Relaxed point defects in GeSe2 (P21/c)

Each is one defect in a periodic cell, named by the atoms that it adds and removes. Nearby atoms may have rearranged, and its site needn't be the most stable one. Unless it was free, the lattice is the bulk crystal's, which may come from another functional.

One Se vacancy (Ge32Se63, charge +2), loosely relaxed in r2SCAN+rVV10:
95
Lattice="6.8355 0 11.8552 7.2359 0 -11.8234 0 16.9375 0" pbc="T T T"
Se 7.809 11.157 -10.66
Ge 5.984 10.964 -9.166
Ge 8.213 8.424 -8.423
Se 5.878 8.767 -8.219
Ge 8.421 3.964 -7.913
Se 6.076 12.626 -7.473
Se 4.835 16.334 -7.363
Se 9.041 6.379 -7.28
Se 9.411 10.107 -7.221
Se 6.569 2.917 -6.951
Se 5.478 10.429 -4.759
Se 7.689 14.185 -4.767
Se 4.119 14.022 -4.747
Se 11.158 14.035 -4.729
Se 4.815 6.627 -4.579
Se 9.083 0.606 -4.486
Se 8.273 4.301 -4.29
Se 8.338 8.102 -3.71
Ge 5.987 8.452 -3.563
Se 4.821 2.959 -3.365
Ge 2.473 2.592 -3.264
Se 11.894 2.975 -3.323
Ge 9.554 2.579 -3.244
Ge 2.338 13.7 -3.204
Ge 9.382 13.692 -3.196
Ge 5.889 14.393 -3.243
Ge 4.832 5.224 -2.685
Ge 11.856 5.244 -2.653
Ge 8.324 5.987 -2.645
Ge 4.673 11.057 -2.61
Ge 11.713 11.061 -2.569
Se 2.335 11.461 -2.439
Se 9.376 11.464 -2.397
Ge 8.174 16.925 -2.372
Se 5.828 16.561 -2.281
Se 5.961 12.759 -1.55
Se 13.024 12.769 -1.528
Se 5.146 9.052 -1.417
Se 12.178 9.058 -1.375
Se 2.331 15.13 -1.329
Se 9.315 15.113 -1.319
Se 3.044 5.608 -1.157
Se 8.667 1.943 -1.136
Se 1.595 1.959 -1.145
Se 10.087 5.662 -1.132
Se 6.521 5.762 -1.13
Se 12.109 14.938 1.132
Se 1.91 8.005 1.24
Se 7.584 11.06 1.154
Se 4.03 11.3 1.204
Se 11.053 11.371 1.199
Se 5.344 14.921 1.164
Se 4.681 1.794 1.311
Se 11.988 2.01 1.281
Se 8.858 7.831 1.421
Se 8.242 4.046 1.507
Se 1.283 4.174 1.602
Se 8.194 0.29 2.241
Ge 2.694 6.015 2.229
Se 4.981 5.498 2.299
Ge 11.989 16.906 2.286
Se 11.741 5.541 2.44
Ge 5.821 16.91 2.351
Ge 9.356 5.838 2.598
Ge 5.798 10.935 2.706
Ge 9.245 11.564 2.739
Ge 2.275 11.61 2.755
Ge 4.739 3.268 3.148
Ge 8.198 2.44 3.225
Ge 11.743 3.361 3.279
Ge 4.604 14.285 3.334
Ge 11.45 14.179 3.355
Ge 8.061 8.391 3.599
Se 2.275 13.821 3.589
Se 9.139 13.787 3.569
Se 5.728 8.81 3.767
Se 5.932 12.596 4.373
Se 5.027 16.313 4.514
Se 9.308 10.151 4.621
Se 6.409 2.755 4.744
Se 9.999 2.774 4.739
Se 8.559 6.387 4.759
Se 3.086 3.001 4.862
Se 5.285 10.446 7.107
Se 7.491 14.224 7.084
Se 4.66 6.632 7.265
Se 8.842 0.604 7.369
Se 8.058 4.306 7.519
Se 8.146 8.105 8.192
Ge 5.794 8.467 8.301
Ge 5.683 14.4 8.6
Ge 8.101 5.959 9.194
Ge 7.968 16.918 9.496
Se 5.62 16.554 9.601
Se 6.316 5.748 10.733

One Se vacancy (Ge32Se63, charge -2), loosely relaxed in r2SCAN+rVV10:
95
Lattice="6.8355 0 11.8552 7.2359 0 -11.8234 0 16.9375 0" pbc="T T T"
Se 7.799 11.24 -10.689
Ge 6.152 0.029 -9.603
Ge 5.999 11 -9.168
Ge 8.818 2.283 -8.3
Ge 8.328 8.462 -8.333
Se 5.978 8.846 -8.169
Se 6.032 12.622 -7.473
Se 5.399 16.386 -7.382
Se 9.499 10.27 -7.279
Se 6.603 2.508 -7.063
Se 8.886 6.543 -7.11
Se 7.691 14.207 -4.768
Se 5.516 10.434 -4.728
Se 4.103 14.099 -4.738
Se 11.147 14.088 -4.73
Se 4.782 6.661 -4.55
Se 9.021 0.593 -4.517
Se 8.209 4.31 -4.423
Se 8.318 8.085 -3.612
Se 4.752 3.002 -3.473
Se 11.806 2.989 -3.51
Ge 5.973 8.446 -3.516
Ge 2.408 2.606 -3.276
Ge 9.467 2.606 -3.331
Ge 2.346 13.729 -3.183
Ge 9.381 13.725 -3.192
Ge 5.887 14.427 -3.248
Ge 4.755 5.22 -2.67
Ge 11.817 5.207 -2.673
Ge 8.27 5.9 -2.676
Ge 4.682 11.068 -2.594
Ge 11.706 11.06 -2.595
Se 2.342 11.469 -2.46
Ge 8.185 0.011 -2.359
Se 9.366 11.476 -2.447
Se 5.84 16.572 -2.242
Se 5.941 12.799 -1.547
Se 12.974 12.772 -1.537
Se 5.113 9.068 -1.379
Se 12.121 9.059 -1.376
Se 2.291 15.099 -1.267
Se 9.355 15.142 -1.307
Se 8.651 2.003 -1.174
Se 10.027 5.534 -1.152
Se 1.619 1.997 -1.105
Se 2.993 5.545 -1.117
Se 6.482 5.693 -1.135
Se 12.343 14.942 1.146
Se 4.878 1.922 1.238
Se 7.61 11.26 1.179
Se 11.045 11.328 1.198
Se 4.03 11.355 1.17
Se 5.425 14.986 1.182
Se 1.838 7.847 1.33
Se 11.654 1.796 1.352
Se 9.039 7.847 1.438
Se 8.108 4.172 1.627
Se 1.13 4.03 1.772
Se 1.193 0.354 1.883
Ge 5.882 0.11 2.304
Se 8.24 0.393 2.344
Se 4.744 5.501 2.327
Se 11.801 5.411 2.519
Ge 2.428 5.838 2.525
Ge 9.467 5.819 2.651
Ge 5.799 11.027 2.687
Ge 2.259 11.738 2.705
Ge 9.302 11.734 2.757
Ge 11.783 3.146 3.302
Ge 4.34 3.229 3.292
Ge 4.562 14.425 3.309
Ge 11.636 14.394 3.331
Ge 8.101 2.549 3.361
Se 2.217 13.989 3.422
Ge 8.138 8.465 3.547
Se 9.283 13.968 3.523
Se 5.784 8.848 3.631
Se 5.792 12.661 4.382
Se 4.974 16.458 4.462
Se 9.291 10.277 4.611
Se 6.266 2.749 4.784
Se 9.932 2.903 4.797
Se 8.616 6.508 4.78
Se 5.305 10.417 7.097
Se 7.489 14.2 7.092
Se 4.595 6.647 7.276
Se 8.827 0.58 7.406
Se 7.962 4.313 7.498
Se 8.111 8.076 8.266
Ge 5.769 8.438 8.321
Ge 5.684 14.424 8.604
Ge 8.056 5.897 9.233
Ge 7.989 0.007 9.561
Se 5.633 16.557 9.628
Se 6.248 5.672 10.754

One Se vacancy (Ge32Se63, charge +1, atomic moments summing to 0.7 μB), loosely relaxed in r2SCAN+rVV10:
95
Lattice="6.8355 0 11.8552 7.2359 0 -11.8234 0 16.9375 0" pbc="T T T"
Se 7.799 11.324 -10.696
Ge 6.004 11.033 -9.191
Ge 8.316 8.526 -8.343
Se 5.957 8.869 -8.25
Ge 8.434 3.78 -7.72
Se 6.088 12.676 -7.477
Se 4.846 16.349 -7.371
Se 8.824 6.428 -7.2
Se 9.437 10.344 -7.246
Se 6.561 2.524 -6.97
Se 5.482 10.421 -4.762
Se 7.69 14.194 -4.786
Se 4.114 14.023 -4.749
Se 11.153 14.059 -4.75
Se 4.81 6.632 -4.575
Se 9.079 0.592 -4.5
Se 8.267 4.303 -4.332
Se 8.331 8.097 -3.666
Ge 5.981 8.447 -3.552
Se 4.808 2.976 -3.398
Se 11.888 2.988 -3.365
Ge 2.469 2.592 -3.275
Ge 9.55 2.586 -3.287
Ge 5.893 14.395 -3.258
Ge 2.335 13.699 -3.203
Ge 9.382 13.702 -3.214
Ge 4.808 5.228 -2.678
Ge 11.866 5.242 -2.654
Ge 8.309 5.958 -2.648
Ge 4.674 11.054 -2.618
Ge 11.71 11.057 -2.581
Se 2.334 11.458 -2.445
Se 9.372 11.469 -2.431
Ge 8.164 16.935 -2.381
Se 5.817 16.568 -2.304
Se 5.973 12.759 -1.57
Se 12.997 12.78 -1.54
Se 5.128 9.056 -1.411
Se 12.164 9.065 -1.367
Se 2.327 15.126 -1.328
Se 9.302 15.115 -1.33
Se 8.665 1.963 -1.167
Se 1.609 1.964 -1.145
Se 3.039 5.579 -1.132
Se 10.082 5.625 -1.142
Se 6.508 5.736 -1.125
Se 7.597 11.105 1.137
Se 5.451 14.92 1.129
Se 12.026 14.91 1.135
Se 4.86 1.841 1.237
Se 4.026 11.376 1.155
Se 11.034 11.431 1.208
Se 11.9 2.02 1.294
Se 1.974 8.014 1.32
Se 8.976 7.837 1.434
Se 8.27 4.104 1.523
Se 1.214 4.067 1.723
Se 8.3 0.33 2.2
Ge 5.937 16.929 2.277
Ge 11.937 16.899 2.263
Ge 2.471 5.965 2.392
Se 4.79 5.459 2.522
Se 11.822 5.526 2.583
Ge 9.439 5.842 2.638
Ge 5.782 10.952 2.652
Ge 2.274 11.773 2.702
Ge 9.231 11.586 2.758
Ge 8.229 2.476 3.217
Ge 4.681 3.173 3.184
Ge 4.664 14.334 3.292
Ge 11.804 3.306 3.351
Ge 11.422 14.195 3.381
Se 2.311 14.013 3.473
Ge 8.056 8.393 3.562
Se 5.712 8.793 3.643
Se 9.114 13.795 3.625
Se 5.89 12.58 4.357
Se 5.164 16.347 4.459
Se 9.246 10.166 4.63
Se 3.038 2.39 4.698
Se 6.425 2.697 4.72
Se 9.991 2.792 4.762
Se 8.533 6.408 4.757
Se 5.306 10.431 7.107
Se 7.489 14.21 7.08
Se 4.648 6.639 7.269
Se 8.846 0.598 7.362
Se 8.046 4.31 7.519
Se 8.143 8.09 8.225
Ge 5.794 8.454 8.318
Ge 5.676 14.409 8.587
Ge 8.101 5.937 9.223
Ge 7.978 16.926 9.495
Se 5.628 16.561 9.59
Se 6.311 5.724 10.758

One Se vacancy (Ge32Se63, charge -1, atomic moments summing to 0.7 μB), relaxed in r2SCAN+rVV10:
95
Lattice="6.8355 0 11.8552 7.2359 0 -11.8234 0 16.9375 0" pbc="T T T"
Se 7.807 11.222 -10.691
Ge 6.21 0.052 -9.508
Ge 5.995 11.019 -9.179
Ge 8.761 2.496 -8.524
Ge 8.291 8.497 -8.302
Se 5.948 8.871 -8.18
Se 6.061 12.628 -7.469
Se 5.41 16.372 -7.333
Se 9.48 10.282 -7.245
Se 6.737 2.614 -7.087
Se 8.726 6.52 -7.107
Se 7.695 14.214 -4.762
Se 5.507 10.438 -4.732
Se 4.109 14.081 -4.742
Se 11.147 14.093 -4.72
Se 4.784 6.669 -4.573
Se 9.033 0.589 -4.493
Se 8.218 4.311 -4.396
Se 8.319 8.089 -3.617
Se 4.767 2.997 -3.498
Se 11.809 2.988 -3.494
Ge 5.973 8.451 -3.525
Ge 2.423 2.601 -3.324
Ge 9.472 2.601 -3.308
Ge 2.35 13.721 -3.189
Ge 9.379 13.722 -3.184
Ge 5.887 14.42 -3.247
Ge 4.763 5.224 -2.704
Ge 11.804 5.216 -2.69
Ge 8.274 5.914 -2.664
Ge 4.678 11.066 -2.595
Ge 11.7 11.061 -2.584
Se 2.339 11.472 -2.443
Se 9.361 11.475 -2.437
Ge 8.184 0.004 -2.342
Se 5.838 16.569 -2.242
Se 5.953 12.787 -1.551
Se 12.971 12.777 -1.528
Se 5.113 9.064 -1.387
Se 12.116 9.054 -1.376
Se 2.328 15.125 -1.295
Se 9.35 15.135 -1.293
Se 1.63 1.998 -1.163
Se 8.658 1.994 -1.154
Se 2.998 5.542 -1.151
Se 10.032 5.546 -1.147
Se 6.47 5.689 -1.144
Se 4.881 1.824 1.183
Se 4.03 11.337 1.174
Se 7.616 11.258 1.187
Se 11.051 11.373 1.186
Se 5.468 14.913 1.179
Se 12.474 14.984 1.185
Se 11.751 1.81 1.39
Se 1.87 7.891 1.373
Se 9.036 7.848 1.453
Se 0.963 4.14 1.609
Se 8.092 4.167 1.653
Se 1.293 0.395 2.059
Ge 5.92 0.024 2.295
Se 8.266 0.382 2.346
Se 4.579 5.34 2.494
Se 11.776 5.441 2.542
Ge 2.284 5.856 2.547
Ge 9.438 5.831 2.679
Ge 5.801 11.012 2.687
Ge 2.259 11.718 2.708
Ge 9.311 11.751 2.754
Ge 4.298 3.03 3.21
Ge 11.799 3.186 3.32
Ge 4.569 14.373 3.303
Ge 11.678 14.394 3.336
Ge 8.091 2.532 3.368
Se 2.224 13.971 3.415
Se 9.322 13.997 3.5
Ge 8.15 8.485 3.564
Se 5.796 8.84 3.648
Se 5.794 12.63 4.397
Se 4.988 16.419 4.441
Se 9.299 10.304 4.616
Se 6.184 2.678 4.766
Se 9.943 2.876 4.815
Se 8.607 6.527 4.806
Se 5.298 10.425 7.106
Se 7.491 14.202 7.094
Se 4.592 6.652 7.26
Se 8.822 0.579 7.361
Se 7.971 4.314 7.478
Se 8.108 8.086 8.254
Ge 5.761 8.442 8.319
Ge 5.686 14.421 8.61
Ge 8.057 5.909 9.209
Ge 7.994 0 9.518
Se 5.644 16.56 9.631
Se 6.245 5.696 10.721

One Ge vacancy (Ge31Se64, charge -4), loosely relaxed in r2SCAN+rVV10:
95
Lattice="6.8355 0 11.8552 7.2359 0 -11.8234 0 16.9375 0" pbc="T T T"
Se 7.821 11.351 -10.669
Ge 6.239 0.01 -9.806
Ge 6.01 11.054 -9.17
Ge 8.39 8.512 -8.289
Se 6.021 8.879 -8.255
Se 6.016 12.66 -7.474
Se 5.559 16.552 -7.49
Se 9.751 2.737 -7.277
Se 9.462 10.361 -7.185
Se 6.652 2.434 -7.107
Se 8.74 6.543 -7.086
Se 7.673 14.18 -4.796
Se 9.015 0.627 -4.724
Se 5.53 10.434 -4.707
Se 4.076 14.085 -4.746
Se 11.16 14.088 -4.725
Se 8.204 4.394 -4.522
Se 4.771 6.677 -4.53
Ge 9.493 2.64 -3.563
Se 11.832 3.016 -3.641
Se 8.314 8.08 -3.574
Se 4.771 3.015 -3.472
Ge 5.978 8.437 -3.495
Ge 5.87 14.445 -3.278
Ge 9.367 13.735 -3.212
Ge 2.423 2.613 -3.064
Ge 2.346 13.746 -3.136
Ge 11.842 5.205 -2.74
Ge 8.246 5.863 -2.685
Ge 4.732 5.214 -2.648
Ge 4.689 11.069 -2.576
Ge 11.685 11.054 -2.579
Ge 8.208 0.049 -2.539
Se 2.352 11.459 -2.473
Se 9.339 11.474 -2.485
Se 5.848 16.603 -2.322
Se 5.917 12.835 -1.547
Se 12.914 12.769 -1.489
Se 8.692 2.043 -1.377
Se 12.035 9.047 -1.352
Se 5.127 9.076 -1.352
Se 9.328 15.195 -1.37
Se 10.029 5.479 -1.208
Se 6.467 5.716 -1.118
Se 2.204 15 -1.142
Se 3.013 5.478 -1.029
Se 13.442 5.484 -1.002
Se 1.618 1.897 -0.827
Se 12.123 14.917 1.118
Se 7.637 11.277 1.185
Se 4.036 11.391 1.197
Se 11.028 11.364 1.214
Se 5.504 14.976 1.224
Se 11.665 1.799 1.288
Se 4.823 1.859 1.394
Se 9.09 7.827 1.441
Se 1.22 0.21 1.493
Se 0.863 4.318 1.492
Se 2.108 7.981 1.462
Se 8.085 4.202 1.63
Se 8.309 0.413 2.302
Ge 5.97 0.077 2.389
Se 4.586 5.371 2.536
Se 11.873 5.386 2.486
Ge 2.233 5.778 2.542
Ge 9.539 5.788 2.655
Ge 5.823 10.994 2.674
Ge 2.27 11.773 2.755
Ge 9.308 11.775 2.796
Ge 8.179 2.569 3.345
Ge 11.925 3.1 3.269
Ge 4.429 3.142 3.43
Ge 4.662 14.379 3.35
Ge 11.64 14.499 3.372
Ge 8.182 8.445 3.538
Se 2.309 14.019 3.481
Se 5.816 8.801 3.57
Se 9.277 13.975 3.623
Se 5.839 12.579 4.41
Se 9.271 10.279 4.628
Se 5.139 16.358 4.552
Se 10.014 2.871 4.748
Se 6.349 2.71 4.818
Se 8.636 6.492 4.775
Se 5.349 10.406 7.14
Se 7.477 14.175 7.134
Se 4.552 6.713 7.228
Se 8.844 0.594 7.573
Se 8.051 4.314 7.554
Se 8.083 8.022 8.435
Ge 5.747 8.41 8.365
Ge 5.676 14.427 8.644
Ge 8.033 5.811 9.356
Se 5.623 16.545 9.686
Ge 8.001 16.923 9.721

One Ge vacancy (Ge31Se64, charge -3, atomic moments summing to 0.6 μB), loosely relaxed in r2SCAN+rVV10:
95
Lattice="6.8355 0 11.8552 7.2359 0 -11.8234 0 16.9375 0" pbc="T T T"
Se 7.8 11.29 -10.686
Ge 6.248 0.026 -9.757
Ge 5.999 11.031 -9.167
Ge 8.36 8.498 -8.292
Se 5.999 8.863 -8.208
Se 9.658 2.901 -7.58
Se 6.032 12.664 -7.496
Se 5.52 16.466 -7.464
Se 9.47 10.345 -7.231
Se 8.854 6.553 -7.082
Se 6.643 2.478 -6.974
Se 7.674 14.209 -4.786
Se 5.527 10.432 -4.734
Se 4.081 14.089 -4.74
Se 11.144 14.116 -4.727
Se 8.966 0.616 -4.595
Se 4.801 6.653 -4.541
Se 8.192 4.37 -4.446
Se 8.328 8.097 -3.569
Se 4.783 2.998 -3.481
Se 11.781 2.966 -3.534
Ge 5.981 8.446 -3.516
Ge 9.43 2.621 -3.411
Ge 5.87 14.423 -3.263
Ge 2.439 2.591 -3.182
Ge 2.332 13.742 -3.159
Ge 9.367 13.737 -3.209
Ge 4.766 5.203 -2.66
Ge 11.831 5.16 -2.654
Ge 8.27 5.898 -2.652
Ge 4.668 11.064 -2.608
Ge 11.696 11.052 -2.605
Se 2.331 11.458 -2.488
Se 9.354 11.474 -2.499
Ge 8.16 0.024 -2.426
Se 5.813 16.574 -2.272
Se 5.923 12.798 -1.555
Se 12.942 12.76 -1.526
Se 5.098 9.068 -1.388
Se 12.069 9.055 -1.362
Se 9.324 15.165 -1.335
Se 8.635 2.015 -1.242
Se 2.206 15.031 -1.182
Se 3.012 5.491 -1.08
Se 10.042 5.527 -1.142
Se 6.477 5.712 -1.109
Se 1.651 1.959 -0.981
Se 12.177 14.944 1.096
Se 7.613 11.268 1.187
Se 11.02 11.319 1.214
Se 4.015 11.366 1.181
Se 5.474 14.989 1.197
Se 4.864 1.886 1.252
Se 11.662 1.83 1.367
Se 1.948 7.905 1.396
Se 9.088 7.84 1.466
Se 1.208 0.29 1.567
Se 8.16 4.185 1.641
Se 1.291 3.958 1.83
Ge 5.937 0.093 2.344
Se 8.287 0.404 2.326
Se 4.76 5.493 2.486
Se 11.857 5.396 2.608
Ge 2.4 5.838 2.575
Ge 9.536 5.814 2.689
Ge 5.793 11.022 2.679
Ge 2.248 11.776 2.723
Ge 9.295 11.756 2.783
Ge 4.503 3.226 3.233
Ge 4.596 14.414 3.319
Ge 11.633 14.469 3.323
Ge 8.155 2.558 3.361
Ge 11.917 3.093 3.369
Se 2.244 14.037 3.411
Ge 8.148 8.456 3.555
Se 5.786 8.83 3.594
Se 9.281 13.97 3.589
Se 5.791 12.631 4.397
Se 5.045 16.426 4.492
Se 9.243 10.292 4.636
Se 6.26 2.721 4.787
Se 9.971 2.858 4.797
Se 8.62 6.506 4.799
Se 5.335 10.373 7.11
Se 7.468 14.186 7.107
Se 4.634 6.612 7.296
Se 8.847 0.556 7.503
Se 8.026 4.299 7.514
Se 8.113 8.043 8.388
Ge 5.773 8.406 8.364
Ge 5.675 14.431 8.625
Ge 8.056 5.832 9.288
Se 5.619 16.561 9.646
Ge 7.986 16.935 9.663
Se 6.261 5.544 10.807

One interstitial Se atom (Ge32Se65, charge -2), loosely relaxed in r2SCAN+rVV10:
97
Lattice="6.8355 0 11.8552 7.2359 0 -11.8234 0 16.9375 0" pbc="T T T"
Se 7.973 11.051 -10.472
Se 8.453 0.323 -9.529
Ge 6.11 16.916 -9.421
Ge 6.077 10.92 -9.129
Ge 8.404 2.482 -8.551
Se 5.553 8.792 -8.147
Ge 7.841 8.226 -7.953
Se 6.017 12.561 -7.424
Se 5.238 16.309 -7.291
Se 6.577 2.653 -7.042
Se 8.371 6.119 -7.004
Se 8.619 9.883 -6.438
Se 7.743 14.198 -4.898
Se 4.106 14.094 -4.815
Se 11.227 14.147 -4.782
Se 5.445 10.397 -4.717
Se 9.132 0.558 -4.53
Se 4.735 6.657 -4.539
Se 8.101 4.189 -4.195
Se 11.879 3.059 -3.556
Se 8.258 7.965 -3.575
Ge 5.939 8.431 -3.477
Se 4.769 3.019 -3.369
Ge 5.94 14.426 -3.38
Ge 2.428 2.635 -3.307
Ge 9.615 2.566 -3.307
Ge 9.423 13.679 -3.318
Ge 2.371 13.729 -3.231
Ge 11.792 5.496 -3.03
Se 9.505 11.41 -2.675
Ge 4.714 5.27 -2.626
Ge 4.674 11.098 -2.579
Ge 11.882 11.155 -2.564
Ge 8.235 5.843 -2.507
Se 2.325 11.476 -2.533
Se 5.912 16.572 -2.362
Ge 8.272 16.885 -2.408
Se 5.927 12.883 -1.614
Se 12.187 9.046 -1.542
Se 12.948 12.93 -1.402
Se 9.371 15.026 -1.382
Se 5.109 9.118 -1.347
Se 2.358 15.144 -1.337
Se 8.833 1.864 -1.156
Se 1.616 1.989 -1.166
Se 10.123 5.483 -1.197
Se 2.938 5.728 -1.131
Se 6.383 5.718 -1.024
Se 7.821 11.345 0.84
Se 4.065 11.598 0.841
Se 9.211 7.832 1.199
Se 11.203 11.36 1.16
Se 12.473 14.945 1.227
Se 5.291 15.037 1.165
Se 11.759 1.755 1.366
Se 4.688 1.861 1.405
Se 1.123 4.062 1.531
Se 8.223 4.098 1.482
Se 1.738 7.956 1.76
Ge 5.886 11.13 2.188
Se 8.204 0.393 2.277
Ge 5.852 0.02 2.41
Se 11.82 5.43 2.481
Ge 9.483 5.856 2.489
Ge 9.347 11.746 2.574
Se 4.57 5.533 2.662
Ge 2.2 5.835 2.72
Se 5.864 8.845 2.953
Ge 2.655 11.338 2.967
Ge 11.745 3.191 3.237
Ge 8.183 8.508 3.244
Ge 8.18 2.551 3.257
Ge 4.654 3.259 3.304
Ge 4.53 14.303 3.32
Se 9.287 13.952 3.428
Ge 11.638 14.296 3.355
Se 2.279 13.772 3.554
Se 5.991 12.555 4.085
Se 9.181 10.308 4.443
Se 5.072 16.3 4.548
Se 8.542 6.561 4.557
Se 2.903 2.8 4.831
Se 6.406 2.782 4.81
Se 9.955 2.891 4.766
Se 3.631 9.246 4.969
Se 4.21 7.436 6.603
Se 7.496 14.264 7.088
Se 5.827 10.856 7.241
Se 8.849 0.621 7.346
Se 8.074 4.381 7.475
Se 8.025 8.009 7.997
Ge 5.726 8.622 8.032
Ge 5.697 14.459 8.628
Ge 7.968 5.971 9.227
Ge 8.005 0.005 9.486
Se 5.66 16.616 9.604
Se 6.172 5.71 10.672

One interstitial Se atom (Ge32Se65, charge -1, atomic moments summing to 0.6 μB), loosely relaxed in r2SCAN+rVV10:
97
Lattice="6.8355 0 11.8552 7.2359 0 -11.8234 0 16.9375 0" pbc="T T T"
Se 7.77 10.98 -10.793
Se 8.483 0.346 -9.555
Ge 6.135 16.903 -9.478
Ge 5.932 10.894 -9.357
Ge 8.426 2.479 -8.533
Se 5.434 8.689 -8.521
Ge 7.729 8.228 -8.136
Se 6.01 12.529 -7.622
Se 5.257 16.259 -7.367
Se 6.604 2.649 -7.027
Se 8.359 6.225 -7.022
Se 8.122 10.046 -6.66
Se 11.206 14.09 -4.897
Se 7.706 14.164 -4.934
Se 4.109 14.032 -4.847
Se 5.369 10.355 -4.711
Se 9.171 0.586 -4.512
Se 4.84 6.586 -4.485
Se 8.249 4.265 -4.227
Se 8.319 8.046 -3.54
Ge 5.965 8.431 -3.455
Se 11.914 3.015 -3.437
Ge 9.423 13.651 -3.4
Ge 5.92 14.368 -3.387
Ge 2.519 2.585 -3.284
Se 4.87 2.944 -3.343
Ge 2.35 13.708 -3.282
Ge 9.583 2.558 -3.242
Ge 11.901 5.268 -2.699
Ge 11.846 11.079 -2.691
Se 9.482 11.379 -2.746
Ge 4.847 5.188 -2.586
Ge 4.607 11.053 -2.574
Ge 8.311 5.908 -2.531
Se 2.272 11.482 -2.48
Se 5.91 16.538 -2.405
Ge 8.267 16.846 -2.414
Se 5.924 12.806 -1.629
Se 12.999 12.851 -1.593
Se 12.203 9.09 -1.438
Se 9.389 14.979 -1.441
Se 2.327 15.119 -1.388
Se 5.094 9.081 -1.332
Se 1.635 1.945 -1.173
Se 8.78 1.833 -1.122
Se 10.157 5.576 -1.115
Se 3.088 5.542 -1.033
Se 6.514 5.699 -1.002
Se 7.614 11.21 0.941
Se 3.961 11.46 1.006
Se 11.034 11.461 1.004
Se 12.472 14.975 1.114
Se 5.351 15.111 1.097
Se 9.044 7.859 1.317
Se 11.795 1.784 1.358
Se 4.752 1.956 1.375
Se 1.177 4.086 1.57
Se 8.195 4.165 1.592
Se 1.788 7.943 1.688
Se 8.242 0.422 2.284
Ge 5.885 0.087 2.363
Ge 5.767 11.073 2.417
Se 11.816 5.441 2.496
Ge 9.25 11.776 2.529
Ge 9.476 5.904 2.603
Se 4.62 5.574 2.746
Ge 2.251 5.867 2.749
Ge 2.284 11.614 2.801
Ge 11.775 3.191 3.246
Ge 11.596 14.283 3.226
Ge 4.532 14.405 3.237
Ge 8.215 2.558 3.304
Ge 4.698 3.283 3.323
Se 9.226 14.016 3.306
Ge 8.11 8.548 3.407
Se 5.774 8.9 3.422
Se 2.233 14.018 3.387
Se 5.934 12.686 4.148
Se 9.204 10.397 4.445
Se 5.071 16.38 4.492
Se 8.625 6.615 4.702
Se 2.941 2.783 4.832
Se 6.433 2.784 4.846
Se 10.007 2.86 4.795
Se 3.157 10.402 4.854
Se 7.524 14.243 6.986
Se 5.716 10.478 7.111
Se 4.761 6.688 7.24
Se 8.907 0.614 7.322
Se 8.155 4.356 7.526
Se 8.297 8.068 8.318
Ge 5.962 8.465 8.322
Ge 5.695 14.432 8.482
Ge 8.186 5.914 9.29
Ge 7.999 16.924 9.436
Se 5.649 16.595 9.471
Se 6.329 5.725 10.742

One interstitial Ge atom (Ge33Se64, charge +4), loosely relaxed in r2SCAN+rVV10:
97
Lattice="6.8355 0 11.8552 7.2359 0 -11.8234 0 16.9375 0" pbc="T T T"
Se 7.697 11.208 -10.745
Se 8.412 0.41 -9.56
Ge 6.058 0.077 -9.437
Ge 5.912 10.983 -9.161
Ge 8.423 2.551 -8.538
Ge 8.351 8.514 -8.311
Se 6.003 8.865 -8.11
Se 6.007 12.642 -7.494
Se 9.556 10.38 -7.333
Se 5.215 16.392 -7.289
Se 8.914 6.581 -7.076
Se 6.647 2.766 -7.001
Se 5.301 10.339 -4.828
Se 4.051 13.967 -4.755
Se 7.675 14.148 -4.752
Se 4.828 6.524 -4.658
Se 11.096 14.086 -4.702
Se 9.048 0.594 -4.439
Se 8.253 4.322 -4.335
Se 8.311 8.125 -3.697
Ge 5.96 8.348 -3.658
Se 4.831 2.941 -3.464
Ge 5.831 14.538 -3.361
Ge 2.485 2.578 -3.307
Se 11.837 2.985 -3.341
Ge 9.496 2.613 -3.237
Ge 2.274 13.731 -3.194
Ge 9.37 13.696 -3.134
Ge 4.817 5.179 -2.713
Ge 11.845 5.254 -2.658
Ge 8.313 5.971 -2.662
Ge 4.368 10.756 -2.721
Ge 11.759 11.061 -2.59
Se 9.405 11.432 -2.447
Ge 8.172 0.005 -2.317
Se 2.202 11.517 -2.262
Se 5.78 16.569 -2.234
Se 6.123 12.478 -1.938
Se 5.03 8.873 -1.494
Se 12.962 12.82 -1.523
Se 12.226 9.068 -1.391
Se 2.286 15.129 -1.319
Se 1.666 1.977 -1.157
Se 3.033 5.549 -1.195
Se 6.497 5.76 -1.154
Se 9.254 15.094 -1.244
Se 8.613 1.977 -1.108
Se 10.074 5.694 -1.14
Ge 5.661 12.736 0.362
Se 3.971 11.095 1.143
Se 5.449 14.915 1.111
Se 7.423 11.17 1.209
Se 10.936 11.298 1.192
Se 12.391 15.044 1.186
Se 11.701 1.886 1.412
Se 1.917 7.902 1.356
Se 8.967 7.903 1.432
Se 4.811 1.604 1.46
Se 8.216 4.2 1.548
Se 1.151 4.162 1.564
Se 4.767 5.503 2.381
Se 11.851 5.553 2.447
Se 8.38 0.363 2.479
Ge 2.401 5.913 2.584
Ge 9.514 5.904 2.62
Ge 2.045 11.827 2.68
Ge 9.282 11.811 2.79
Ge 5.669 10.772 2.887
Ge 4.612 3.298 3.109
Ge 6.137 0.607 3.184
Ge 8.475 2.623 3.237
Se 2.212 14.101 3.244
Ge 11.834 3.332 3.276
Ge 4.575 14.308 3.293
Ge 11.614 14.42 3.33
Se 9.236 14.023 3.519
Ge 8.129 8.406 3.593
Se 5.719 8.624 3.74
Se 5.738 12.565 4.41
Se 6.422 2.579 4.641
Se 9.041 10.37 4.632
Se 5.007 16.14 4.714
Se 3.001 2.891 4.769
Se 8.682 6.462 4.787
Se 10.063 3.078 4.865
Se 5.311 10.432 7.089
Se 7.446 14.182 7.064
Se 8.867 0.568 7.35
Se 4.632 6.651 7.26
Se 8.007 4.262 7.496
Se 8.167 8.071 8.146
Ge 5.824 8.445 8.284
Ge 5.656 14.445 8.6
Ge 8.097 5.925 9.165
Ge 7.973 0.024 9.486
Se 5.625 16.598 9.58
Se 6.315 5.762 10.712
